Relaxed structures from a DFT study of W on In's site next to a vacancy of Zn in InGaZnO4 (P2/m)

They can include metastable forms and reference structures, such as a clean host or a free molecule. Learned potentials proposed many of the starting structures, and made any amorphous part.

A periodic cell (Ga24In23O96WZn23, charge +2, net moment 1 μB), relaxed in HSE06:
167
Lattice="-9.4983 3.2922 -8.6329 -2.0037 -9.8765 8.6329 -7.7547 6.5843 8.6329" pbc="T T T"
O -11.435 4.894 -5.455
O -8.642 3.313 -5.314
In -7.637 1.647 -4.386
In -10.478 0 -4.207
In -10.49 3.314 -4.211
O -6.658 0.009 -3.347
O -12.413 3.316 -3.269
O -9.522 1.655 -3.154
O -9.533 -1.65 -3.143
Zn -6.721 0.029 -1.364
Zn -12.441 -0.001 -1.254
Ga -3.798 1.616 -1.272
Zn -12.423 3.311 -1.289
Zn -6.701 3.303 -1.347
Zn -12.429 6.582 -1.334
Ga -15.302 8.195 -1.271
Ga -9.539 -1.644 -1.195
Ga -9.545 1.674 -1.218
Ga -9.536 4.958 -1.21
O -10.455 -3.299 -1.055
O -4.745 -0.017 -1.081
O -10.438 0.023 -0.996
O -10.451 3.308 -1.039
O -7.689 -1.623 -0.903
O -13.461 1.672 -0.895
O -7.71 1.667 -0.86
O -13.446 4.943 -0.872
O -3.658 -1.651 0.818
O -9.535 -4.943 0.918
O -9.53 -1.656 0.932
O -3.797 1.613 0.917
O -9.548 4.955 0.921
O -12.544 -3.331 1.029
O -1.07 -0.103 0.962
O -12.549 -0.019 1.022
O -9.555 1.694 1.033
O -15.295 4.91 0.979
O -15.273 8.251 0.993
O -6.755 -3.279 1.067
O -6.783 0.023 1.098
O -12.501 3.291 1.145
O -6.807 3.328 1.149
O -12.495 6.596 1.131
Ga -7.688 -4.921 1.241
Ga -13.455 -1.673 1.228
Ga -13.456 1.643 1.209
Ga -13.451 4.95 1.214
Zn -16.347 6.588 1.167
Zn -10.537 -6.593 1.345
Zn -10.558 -3.303 1.326
Zn -4.776 -3.304 1.325
Ga -7.681 -1.634 1.252
Zn -10.56 0.002 1.293
Zn -4.809 -0.011 1.342
Ga -7.701 1.669 1.266
Zn -10.536 3.35 1.421
Ga -1.913 -1.692 1.489
O -7.703 -4.925 3.19
O -13.445 -1.669 3.173
O -7.699 -1.625 3.206
O -13.466 1.614 3.159
O -13.464 4.958 3.177
O -13.421 8.26 3.177
O -10.603 -3.288 3.308
O -4.812 -3.287 3.311
O -1.964 -1.636 3.328
O -10.617 0.007 3.287
O -4.842 -0.037 3.322
O -7.723 1.685 3.254
O -16.404 3.273 3.328
O -4.833 3.283 3.297
O -7.876 4.932 3.331
O -16.403 6.59 3.284
O -10.491 3.525 3.482
O -10.473 6.339 3.509
In -12.56 3.269 4.174
In -12.547 6.608 4.234
In -6.759 -6.568 4.316
In -9.627 -4.93 4.321
In -12.497 -3.304 4.304
In -6.752 -3.284 4.298
In -15.359 -1.659 4.307
In -9.627 -1.64 4.304
In -12.517 -0.023 4.285
In -6.753 0.006 4.344
In -15.393 1.637 4.316
In -9.65 1.638 4.25
In -3.872 1.636 4.304
In -6.72 3.305 4.299
In -15.408 4.951 4.263
In -3.893 -4.934 4.408
In -3.896 -1.648 4.421
W -9.701 4.945 4.878
O -8.664 -6.597 5.302
O -14.392 -3.306 5.312
O -8.652 -3.274 5.319
O -14.397 -0.003 5.315
O -8.684 0.041 5.327
O -14.407 3.302 5.275
O -8.746 3.473 5.28
O -11.581 4.872 5.33
O -5.779 -8.274 5.394
O -2.931 -6.634 5.355
O -2.905 -3.294 5.394
O -11.546 -1.633 5.429
O -17.321 1.594 5.445
O -11.57 1.678 5.368
O -5.806 1.659 5.432
O -11.543 -4.912 5.465
O -5.824 -4.931 5.456
O -5.821 -1.656 5.471
O -9.849 5.126 6.875
Zn -2.946 -6.606 7.348
Zn -8.706 -3.303 7.297
Zn -14.464 -0.002 7.309
Zn -8.672 -0.028 7.32
Ga -11.645 1.657 7.3
Zn -14.481 3.317 7.258
Ga -5.821 -4.952 7.412
Ga -11.562 -1.648 7.356
Ga -5.818 -1.642 7.426
Ga -17.302 1.632 7.402
Ga -5.813 1.674 7.395
O -9.785 1.614 7.52
Ga -11.596 4.937 7.466
Zn -8.646 6.56 7.466
O -6.722 -6.621 7.571
O -12.46 -3.272 7.595
O -6.736 -3.297 7.625
O -18.204 -0.022 7.582
O -12.471 -0.002 7.592
O -6.717 0.011 7.584
O -12.499 3.305 7.568
O -6.619 3.296 7.648
O -3.962 -8.27 7.698
O -3.971 -4.956 7.702
O -9.697 -4.937 7.721
O -15.453 -1.653 7.719
O -15.457 1.666 7.69
O -9.731 -1.658 7.761
O -5.801 -4.964 9.544
O -11.442 1.66 9.487
O -5.812 -1.64 9.557
O -11.577 -1.66 9.676
O -14.524 0.027 9.661
O -8.841 0.058 9.651
O -8.855 3.296 9.736
O -8.827 -3.299 9.797
Ga -15.437 -1.629 9.846
Ga -3.964 -8.266 9.878
Zn -6.818 -6.605 9.938
Zn -6.819 -3.305 9.922
Ga -9.728 -1.634 9.885
Zn -12.55 0.03 9.932
Ga -9.745 -4.931 9.981
Zn -12.546 -3.321 10.046
Zn -6.832 0.005 9.972
Ga -9.679 1.68 10.089
O -6.825 -3.309 11.917
O -9.719 -1.637 11.86
O -12.606 0.033 11.936
O -9.717 1.64 11.953
In -8.72 -3.308 12.857
In -11.641 -1.622 12.887
In -8.756 -0.017 13.056
O -10.654 -3.411 13.902
O -7.805 -4.937 14.037

A periodic cell (Ga24In23O96WZn23, charge +1), relaxed in HSE06:
167
Lattice="-9.4983 3.2922 -8.6329 -2.0037 -9.8765 8.6329 -7.7547 6.5843 8.6329" pbc="T T T"
O -11.438 4.897 -5.448
O -8.644 3.311 -5.314
In -7.644 1.642 -4.378
In -10.496 -0.029 -4.316
In -10.493 3.309 -4.202
O -6.654 0.006 -3.341
O -12.418 3.321 -3.259
O -9.551 -1.652 -3.179
O -9.534 1.63 -3.179
Zn -6.725 0.025 -1.359
Zn -12.437 -0.007 -1.293
Ga -3.799 1.616 -1.268
Zn -12.421 3.306 -1.274
Zn -6.705 3.299 -1.34
Zn -12.425 6.58 -1.333
Ga -15.293 8.201 -1.26
Ga -9.548 -1.641 -1.236
Ga -9.55 1.662 -1.248
Ga -9.536 4.951 -1.21
O -4.751 -0.014 -1.068
O -10.444 3.298 -1.061
O -10.461 -3.291 -1.044
O -10.444 0.019 -1.001
O -7.704 -1.623 -0.918
O -13.454 1.66 -0.905
O -7.72 1.663 -0.868
O -13.439 4.943 -0.867
O -3.67 -1.633 0.828
O -9.544 -4.94 0.923
O -9.54 -1.645 0.939
O -3.794 1.619 0.915
O -9.549 4.939 0.93
O -12.546 -3.324 1.042
O -1.073 -0.08 0.96
O -12.544 -0.018 1.032
O -9.561 1.694 1.038
O -15.289 4.911 0.977
O -15.277 8.258 0.979
O -6.786 -3.269 1.053
O -6.794 0.025 1.102
O -12.494 3.285 1.133
O -6.808 3.316 1.145
O -12.497 6.592 1.15
Ga -7.7 -4.922 1.244
Ga -13.452 -1.668 1.23
Ga -13.445 1.636 1.222
Ga -13.45 4.943 1.226
Zn -16.358 6.588 1.162
Zn -10.54 -6.587 1.345
Zn -10.56 -3.295 1.317
Zn -4.814 -3.28 1.349
Ga -7.702 -1.629 1.26
Zn -10.562 0.007 1.309
Zn -4.815 -0.004 1.348
Ga -7.715 1.667 1.281
Ga -1.921 -1.676 1.485
Zn -10.534 3.341 1.459
O -7.704 -4.925 3.193
O -13.442 -1.661 3.181
O -7.701 -1.628 3.212
O -13.455 1.617 3.175
O -13.454 4.938 3.188
O -13.431 8.257 3.182
O -10.601 -3.287 3.307
O -4.845 -3.246 3.33
O -1.978 -1.607 3.324
O -10.614 0.015 3.307
O -4.847 -0.027 3.327
O -7.732 1.69 3.27
O -16.362 3.269 3.328
O -4.834 3.287 3.299
O -7.864 4.929 3.332
O -16.373 6.586 3.272
O -10.49 3.52 3.509
O -10.472 6.33 3.517
In -12.555 3.255 4.225
In -12.549 6.602 4.229
In -6.762 -6.571 4.331
In -9.628 -4.932 4.316
In -3.868 -4.932 4.291
In -12.495 -3.301 4.304
In -6.755 -3.285 4.323
In -15.355 -1.654 4.309
In -9.627 -1.641 4.313
In -12.508 -0.017 4.318
In -15.391 1.639 4.335
In -9.649 1.634 4.321
In -3.874 1.639 4.311
In -6.719 3.308 4.311
In -15.404 4.946 4.278
In -3.899 -1.643 4.436
In -6.756 0.006 4.354
W -9.705 4.948 4.894
O -8.669 -6.6 5.307
O -2.919 -6.613 5.315
O -14.391 -3.304 5.313
O -8.656 -3.285 5.325
O -14.4 -0.003 5.326
O -8.673 0.02 5.334
O -14.405 3.302 5.301
O -8.734 3.49 5.295
O -11.584 4.879 5.343
O -5.787 -8.288 5.403
O -5.804 -4.935 5.444
O -2.898 -3.31 5.356
O -11.547 -1.645 5.437
O -17.335 1.621 5.426
O -11.554 1.669 5.407
O -5.803 1.662 5.437
O -11.542 -4.914 5.462
O -5.823 -1.646 5.484
O -9.857 5.144 6.888
Zn -2.943 -6.59 7.3
Zn -8.707 -3.298 7.308
Zn -14.441 0.005 7.325
Zn -8.706 0.042 7.334
Zn -14.459 3.309 7.29
Ga -5.809 -4.95 7.392
Ga -11.557 -1.648 7.375
Ga -5.819 -1.636 7.436
Ga -17.306 1.646 7.374
Ga -11.54 1.647 7.378
Ga -5.811 1.67 7.406
Ga -11.602 4.933 7.479
Zn -8.646 6.574 7.471
O -6.721 -6.616 7.566
O -12.46 -3.282 7.601
O -6.73 -3.302 7.619
O -18.202 -0.011 7.57
O -12.461 -0.008 7.595
O -6.718 0.013 7.589
O -12.477 3.298 7.566
O -6.606 3.299 7.644
O -3.959 -8.249 7.683
O -3.964 -4.953 7.71
O -9.7 -4.941 7.721
O -15.443 -1.655 7.722
O -15.467 1.663 7.686
O -9.727 -1.665 7.761
O -9.774 1.568 7.781
O -5.797 -4.964 9.548
O -5.796 -1.649 9.556
O -11.597 1.674 9.619
O -11.577 -1.674 9.676
O -14.547 0.023 9.664
O -8.801 -0.019 9.745
O -8.819 -3.32 9.791
Ga -9.717 1.669 9.761
O -8.842 3.34 9.758
Ga -3.962 -8.252 9.885
Zn -6.817 -6.599 9.94
Zn -6.814 -3.307 9.925
Ga -15.444 -1.633 9.851
Ga -9.721 -1.65 9.881
Zn -12.57 0.013 9.942
Ga -9.743 -4.94 9.989
Zn -12.542 -3.329 10.049
Zn -6.83 -0.001 9.968
O -9.719 1.645 11.823
O -6.82 -3.306 11.921
O -9.737 -1.678 11.864
O -12.633 -0.007 11.948
In -8.716 -3.306 12.869
In -11.642 -1.627 12.904
In -8.772 0.005 12.93
O -10.652 -3.412 13.911
O -7.797 -4.933 14.043

A periodic cell (Ga24In23O96WZn23, net moment 1 μB), relaxed in HSE06:
167
Lattice="-9.4983 3.2922 -8.6329 -2.0037 -9.8765 8.6329 -7.7547 6.5843 8.6329" pbc="T T T"
O -11.439 4.93 -5.452
O -8.594 3.302 -5.321
In -7.624 1.653 -4.31
In -10.494 3.287 -4.331
In -10.495 0.019 -4.216
O -6.667 -0.016 -3.321
O -12.39 3.28 -3.325
O -9.545 -1.661 -3.188
O -9.542 1.67 -3.179
Zn -12.421 0.015 -1.283
Zn -6.703 0.002 -1.325
Zn -12.424 3.286 -1.336
Zn -6.699 3.297 -1.311
Ga -9.558 4.932 -1.252
Zn -12.441 6.582 -1.311
Ga -15.301 8.229 -1.259
Ga -9.556 -1.631 -1.248
Ga -3.799 1.641 -1.249
Ga -9.539 1.657 -1.212
O -10.448 0.009 -1.078
O -4.71 -0.016 -1.068
O -10.451 -3.277 -1.015
O -10.458 3.295 -1.045
O -7.727 -1.641 -0.891
O -7.7 1.646 -0.932
O -13.439 1.65 -0.878
O -13.434 4.925 -0.902
O -9.547 -4.93 0.939
O -3.791 -1.662 0.918
O -9.533 1.641 0.932
O -3.79 1.631 0.916
O -15.294 8.235 0.935
O -12.54 -3.303 1.034
O -9.561 -1.596 1.007
O -1.039 -0.023 1.045
O -9.567 4.895 1.022
O -15.272 4.961 0.99
O -12.544 6.601 1.044
O -6.796 -3.284 1.076
O -12.492 -0.006 1.111
O -6.793 0.008 1.069
O -12.49 3.292 1.144
O -6.793 3.285 1.071
Ga -13.442 -1.65 1.224
Ga -1.951 -1.668 1.232
Ga -13.45 1.648 1.226
Ga -13.436 4.942 1.226
Zn -10.559 -6.582 1.322
Ga -7.708 -4.928 1.257
Zn -10.558 -3.276 1.322
Zn -4.813 -3.299 1.316
Ga -7.709 -1.634 1.268
Zn -4.811 -0.008 1.309
Ga -7.703 1.648 1.326
Zn -16.295 6.58 1.329
Zn -10.529 0.048 1.485
Zn -10.529 3.243 1.454
O -7.704 -4.927 3.206
O -13.462 -1.672 3.174
O -1.936 -1.683 3.173
O -7.704 -1.63 3.225
O -13.477 1.639 3.177
O -7.725 1.652 3.247
O -7.713 4.919 3.203
O -13.433 4.957 3.19
O -13.453 8.236 3.202
O -10.607 -3.267 3.316
O -4.841 -3.321 3.302
O -4.838 -0.004 3.296
O -16.377 3.296 3.265
O -4.824 3.287 3.289
O -16.395 6.606 3.312
O -10.623 6.554 3.321
O -10.543 0.182 3.508
O -10.504 3.06 3.527
In -12.565 -0.031 4.246
In -12.559 3.301 4.247
In -6.754 -6.578 4.32
In -9.627 -4.927 4.322
In -12.507 -3.302 4.318
In -6.752 -3.281 4.326
In -15.398 -1.656 4.33
In -3.878 -1.651 4.295
In -9.636 -1.639 4.343
In -6.74 0.024 4.311
In -3.863 1.64 4.305
In -15.41 1.652 4.271
In -6.733 3.276 4.255
In -15.402 4.936 4.254
In -9.623 4.934 4.296
In -12.509 6.587 4.34
In -3.899 -4.935 4.411
W -9.762 1.652 4.902
O -8.713 0.134 5.197
O -8.653 -6.575 5.329
O -2.902 -6.602 5.339
O -14.403 -3.297 5.325
O -8.66 -3.276 5.328
O -14.426 0.004 5.305
O -8.643 3.237 5.298
O -14.431 3.298 5.293
O -5.795 -8.226 5.435
O -11.553 -4.936 5.437
O -2.923 -3.263 5.36
O -11.582 -1.636 5.426
O -5.797 -1.634 5.427
O -17.313 1.64 5.445
O -11.688 1.617 5.395
O -5.776 1.657 5.424
O -11.552 4.895 5.425
O -5.818 -4.933 5.466
O -9.865 1.841 6.883
Zn -2.939 -6.589 7.324
Zn -8.704 -3.239 7.324
Zn -14.467 0.006 7.291
Zn -14.484 3.308 7.275
Zn -8.693 6.581 7.294
Ga -5.812 -4.924 7.419
Ga -11.555 -1.653 7.376
Ga -5.808 -1.621 7.39
Ga -11.623 1.639 7.441
Ga -5.788 1.617 7.369
Ga -17.308 1.65 7.387
Zn -8.641 3.285 7.404
Ga -11.557 4.917 7.372
O -6.714 -6.588 7.597
O -12.472 -3.309 7.609
O -6.713 -3.278 7.581
O -18.215 0 7.591
O -12.496 -0.01 7.602
O -6.598 0.007 7.647
O -12.517 3.293 7.596
O -6.686 3.282 7.595
O -3.959 -8.24 7.708
O -9.731 -4.939 7.737
O -3.952 -4.926 7.714
O -15.469 -1.641 7.693
O -15.468 1.656 7.708
O -9.709 4.93 7.695
O -9.788 -1.723 7.777
O -11.426 1.654 9.447
O -5.789 -4.938 9.547
O -5.79 -1.675 9.6
O -11.597 -1.634 9.637
O -8.824 3.214 9.579
O -8.793 -3.302 9.723
O -14.551 0.015 9.69
Ga -9.718 -1.621 9.752
O -8.841 0.048 9.75
Zn -6.858 0.002 9.788
Ga -3.95 -8.245 9.864
Zn -6.809 -6.589 9.932
Ga -9.712 -4.935 9.87
Zn -12.568 -3.298 9.95
Ga -15.456 -1.638 9.886
Zn -6.826 -3.292 9.958
Zn -12.568 0.01 9.956
Ga -9.678 1.621 10.092
O -9.715 -1.646 11.813
O -6.866 -3.315 11.95
O -12.603 0.042 11.947
O -9.732 1.687 11.937
In -8.772 -3.29 12.917
In -11.623 -1.647 12.902
In -8.755 -0.026 12.939
O -10.667 -3.309 13.945
O -7.835 -4.957 14.063

A periodic cell (Ga24In23O96WZn23, charge +2, net moment 1 μB), relaxed in DD-r2SCAN (24.7% exact exchange):
167
Lattice="-9.4467 3.2725 -8.5453 -1.9887 -9.8174 8.5453 -7.7065 6.545 8.5453" pbc="T T T"
O -11.372 4.862 -5.41
O -8.598 3.294 -5.275
In -7.598 1.637 -4.355
In -10.422 0.002 -4.167
In -10.434 3.293 -4.176
O -6.627 0.009 -3.321
O -12.345 3.294 -3.24
O -9.479 -1.639 -3.117
O -9.467 1.645 -3.126
Zn -6.684 0.031 -1.352
Ga -3.782 1.607 -1.262
Zn -12.354 3.289 -1.274
Zn -6.665 3.284 -1.333
Zn -12.36 6.541 -1.317
Ga -15.219 8.147 -1.26
Ga -9.488 -1.634 -1.186
Zn -12.369 -0.003 -1.239
Ga -9.494 1.664 -1.204
Ga -9.488 4.928 -1.199
O -10.397 -3.279 -1.051
O -4.72 -0.017 -1.079
O -10.38 0.023 -0.993
O -10.394 3.287 -1.031
O -7.648 -1.612 -0.901
O -13.388 1.66 -0.895
O -7.669 1.659 -0.857
O -13.374 4.911 -0.871
O -3.637 -1.641 0.796
O -9.481 -4.913 0.901
O -9.476 -1.646 0.917
O -1.067 -0.104 0.94
O -3.775 1.602 0.899
O -9.497 4.925 0.904
O -12.474 -3.313 1.006
O -6.717 -3.26 1.044
O -12.479 -0.021 1.003
O -9.501 1.683 1.016
O -15.209 4.882 0.963
O -15.188 8.199 0.975
O -6.744 0.023 1.075
O -12.433 3.269 1.122
O -6.771 3.309 1.13
Zn -16.263 6.547 1.143
O -12.426 6.555 1.106
Ga -7.644 -4.892 1.213
Ga -13.378 -1.665 1.207
Ga -7.636 -1.624 1.224
Ga -13.38 1.63 1.188
Ga -7.656 1.658 1.243
Ga -13.376 4.919 1.19
Zn -10.484 -6.554 1.309
Zn -10.502 -3.283 1.297
Zn -4.749 -3.282 1.293
Zn -10.502 0.001 1.269
Zn -4.782 -0.018 1.308
Zn -10.48 3.328 1.392
Ga -1.903 -1.685 1.454
O -7.659 -4.897 3.145
O -13.367 -1.66 3.134
O -13.387 1.602 3.12
O -13.387 4.926 3.133
O -13.344 8.21 3.133
O -7.655 -1.618 3.161
O -10.556 0.008 3.245
O -7.677 1.672 3.209
O -16.315 6.55 3.234
O -10.543 -3.269 3.264
O -4.782 -3.269 3.265
O -1.951 -1.63 3.282
O -4.813 -0.041 3.274
O -16.314 3.252 3.279
O -4.809 3.262 3.254
O -7.847 4.904 3.291
O -10.429 3.508 3.435
O -10.411 6.3 3.459
In -12.488 3.248 4.129
In -6.713 -3.266 4.243
In -12.443 -0.023 4.241
In -9.592 1.628 4.204
In -15.321 4.92 4.205
In -12.475 6.566 4.184
In -6.721 -6.53 4.264
In -9.572 -4.902 4.266
In -12.426 -3.286 4.256
In -15.272 -1.65 4.259
In -9.572 -1.632 4.253
In -6.713 0.003 4.289
In -15.304 1.626 4.263
In -3.85 1.624 4.251
In -6.683 3.282 4.255
In -3.873 -4.906 4.363
In -3.873 -1.64 4.368
W -9.636 4.911 4.815
O -8.616 -6.559 5.243
O -14.327 3.284 5.216
O -8.688 3.44 5.219
O -5.746 -8.224 5.332
O -2.916 -6.597 5.298
O -14.31 -3.289 5.256
O -8.601 -3.258 5.26
O -2.888 -3.274 5.338
O -14.315 -0.003 5.26
O -8.632 0.035 5.268
O -11.502 1.669 5.313
O -11.519 4.848 5.27
O -11.475 -4.883 5.407
O -5.795 -4.902 5.396
O -11.479 -1.626 5.373
O -5.788 -1.65 5.409
O -17.22 1.583 5.385
O -5.771 1.642 5.371
O -9.786 5.087 6.799
Zn -8.654 -3.284 7.223
Zn -14.376 -0.002 7.236
Zn -8.617 -0.029 7.248
Ga -11.571 1.65 7.24
Zn -14.394 3.298 7.184
Zn -2.928 -6.568 7.275
Ga -5.79 -4.924 7.335
Ga -11.496 -1.64 7.287
Ga -5.784 -1.636 7.346
Ga -17.202 1.623 7.324
Ga -5.782 1.66 7.316
O -9.707 1.63 7.369
Ga -11.531 4.907 7.371
Zn -8.592 6.524 7.371
O -6.685 -6.582 7.49
O -12.39 -3.254 7.516
O -6.697 -3.279 7.545
O -18.097 -0.02 7.503
O -12.394 -0.002 7.51
O -6.674 0.007 7.506
O -12.428 3.287 7.482
O -3.941 -8.223 7.609
O -9.643 -4.907 7.641
O -3.951 -4.928 7.613
O -15.367 -1.644 7.63
O -15.367 1.657 7.604
O -6.583 3.275 7.556
O -9.673 -1.649 7.675
O -5.764 -4.937 9.442
O -11.369 1.655 9.367
O -5.776 -1.632 9.457
O -8.793 0.065 9.528
O -11.508 -1.648 9.566
O -14.439 0.026 9.55
O -8.811 3.27 9.611
O -8.776 -3.28 9.693
Ga -15.347 -1.621 9.732
Ga -3.938 -8.22 9.763
Zn -6.78 -6.568 9.823
Zn -6.78 -3.289 9.807
Ga -9.667 -1.622 9.769
Zn -12.476 0.035 9.814
Ga -9.689 -4.902 9.863
Zn -12.474 -3.3 9.93
Zn -6.795 0.004 9.851
Ga -9.624 1.668 9.983
O -9.657 -1.619 11.724
O -6.781 -3.292 11.785
O -12.529 0.035 11.802
O -9.66 1.63 11.827
In -8.668 -3.285 12.714
In -11.569 -1.613 12.745
In -8.702 -0.017 12.921
O -10.584 -3.378 13.755
O -7.761 -4.905 13.888

A periodic cell (Ga24In23O96WZn23, charge +1), relaxed in DD-r2SCAN (24.7% exact exchange):
167
Lattice="-9.4467 3.2725 -8.5453 -1.9887 -9.8174 8.5453 -7.7065 6.545 8.5453" pbc="T T T"
O -11.374 4.867 -5.4
O -8.599 3.291 -5.27
In -10.437 -0.026 -4.278
In -7.602 1.632 -4.341
In -10.434 3.289 -4.161
O -6.618 0.006 -3.31
O -9.498 -1.641 -3.152
O -12.348 3.301 -3.226
O -9.479 1.618 -3.147
Zn -12.364 -0.009 -1.279
Zn -6.686 0.027 -1.342
Ga -3.781 1.607 -1.255
Zn -12.349 3.285 -1.256
Zn -6.666 3.281 -1.322
Zn -12.355 6.539 -1.314
Ga -9.496 -1.631 -1.224
Ga -9.497 1.651 -1.228
Ga -9.485 4.922 -1.196
Ga -15.21 8.153 -1.246
O -4.724 -0.014 -1.062
O -10.386 3.278 -1.051
O -10.402 -3.27 -1.036
O -10.385 0.018 -0.993
O -7.663 -1.611 -0.914
O -13.379 1.648 -0.904
O -7.676 1.655 -0.862
O -13.366 4.911 -0.864
O -3.646 -1.622 0.809
O -9.487 -4.91 0.909
O -9.484 -1.635 0.926
O -1.068 -0.077 0.94
O -3.77 1.609 0.9
O -9.497 4.908 0.916
O -12.474 -3.306 1.021
O -6.746 -3.25 1.031
O -12.472 -0.019 1.015
O -9.505 1.683 1.018
O -15.201 4.883 0.962
O -15.19 8.208 0.962
O -6.753 0.024 1.08
O -12.423 3.263 1.113
O -6.77 3.297 1.13
Zn -16.268 6.548 1.143
O -12.426 6.552 1.127
Ga -7.653 -4.893 1.218
Ga -13.373 -1.659 1.209
Ga -7.656 -1.62 1.234
Ga -13.367 1.624 1.202
Ga -13.372 4.913 1.204
Zn -10.485 -6.547 1.314
Zn -10.502 -3.275 1.29
Zn -4.784 -3.255 1.316
Zn -10.503 0.006 1.287
Zn -4.787 -0.008 1.317
Ga -7.668 1.656 1.26
Zn -10.476 3.318 1.432
Ga -1.909 -1.663 1.456
O -13.363 -1.652 3.143
O -13.376 1.605 3.137
O -13.375 4.908 3.146
O -13.352 8.207 3.141
O -7.657 -4.898 3.151
O -7.655 -1.621 3.168
O -7.686 1.676 3.228
O -16.277 6.547 3.227
O -10.54 -3.268 3.264
O -4.814 -3.226 3.284
O -1.965 -1.595 3.283
O -10.55 0.018 3.268
O -4.816 -0.03 3.282
O -16.266 3.248 3.283
O -4.809 3.266 3.259
O -7.835 4.899 3.298
O -10.425 3.501 3.465
O -10.408 6.291 3.47
In -3.845 -4.903 4.237
In -12.481 3.236 4.178
In -15.314 4.916 4.227
In -12.474 6.561 4.181
In -6.722 -6.532 4.282
In -9.572 -4.904 4.263
In -12.422 -3.282 4.258
In -6.714 -3.267 4.27
In -15.266 -1.646 4.262
In -9.57 -1.633 4.264
In -12.434 -0.018 4.273
In -6.714 0.002 4.301
In -15.301 1.629 4.287
In -9.588 1.623 4.284
In -3.851 1.627 4.261
In -6.681 3.284 4.27
In -3.874 -1.634 4.387
W -9.639 4.913 4.834
O -14.321 3.284 5.246
O -8.676 3.454 5.242
O -5.752 -8.238 5.345
O -8.619 -6.56 5.251
O -2.9 -6.571 5.257
O -14.308 -3.286 5.259
O -8.604 -3.268 5.268
O -2.878 -3.294 5.298
O -14.315 -0.004 5.272
O -8.618 0.013 5.279
O -11.488 1.662 5.35
O -11.52 4.853 5.286
O -11.472 -4.884 5.407
O -5.768 -4.906 5.385
O -11.478 -1.637 5.383
O -5.789 -1.64 5.424
O -17.234 1.613 5.368
O -5.766 1.646 5.38
O -9.791 5.103 6.816
Zn -2.923 -6.55 7.228
Zn -8.653 -3.281 7.235
Zn -14.372 3.291 7.219
Ga -5.775 -4.921 7.316
Ga -11.489 -1.639 7.307
Zn -14.354 0.005 7.254
Zn -8.65 0.037 7.263
Ga -17.205 1.637 7.3
Ga -11.473 1.64 7.306
Ga -5.779 1.657 7.331
Ga -5.784 -1.63 7.358
Ga -11.534 4.903 7.388
Zn -8.591 6.538 7.381
O -6.681 -6.576 7.488
O -12.387 -3.264 7.523
O -6.689 -3.284 7.54
O -18.093 -0.009 7.493
O -12.385 -0.007 7.516
O -6.675 0.009 7.513
O -12.404 3.279 7.487
O -3.936 -8.2 7.594
O -9.643 -4.912 7.645
O -3.941 -4.924 7.625
O -15.355 -1.646 7.635
O -15.376 1.654 7.602
O -6.569 3.278 7.555
O -9.667 -1.658 7.678
O -9.712 1.562 7.686
O -5.759 -4.936 9.449
O -5.757 -1.642 9.457
O -11.522 1.665 9.511
O -11.506 -1.665 9.565
O -14.46 0.022 9.555
O -8.747 -0.018 9.633
O -8.788 3.323 9.65
O -8.766 -3.303 9.691
Ga -15.351 -1.624 9.74
Ga -9.653 1.662 9.654
Ga -3.934 -8.204 9.773
Zn -6.778 -6.562 9.828
Zn -6.774 -3.29 9.813
Ga -9.659 -1.64 9.77
Zn -12.495 0.014 9.826
Ga -9.687 -4.912 9.875
Zn -12.469 -3.308 9.938
Zn -6.788 -0.003 9.851
O -9.676 -1.665 11.732
O -9.657 1.636 11.69
O -6.776 -3.288 11.793
O -12.556 -0.009 11.816
In -8.662 -3.284 12.731
In -11.569 -1.618 12.769
In -8.715 0.007 12.791
O -10.582 -3.381 13.769
O -7.751 -4.901 13.897
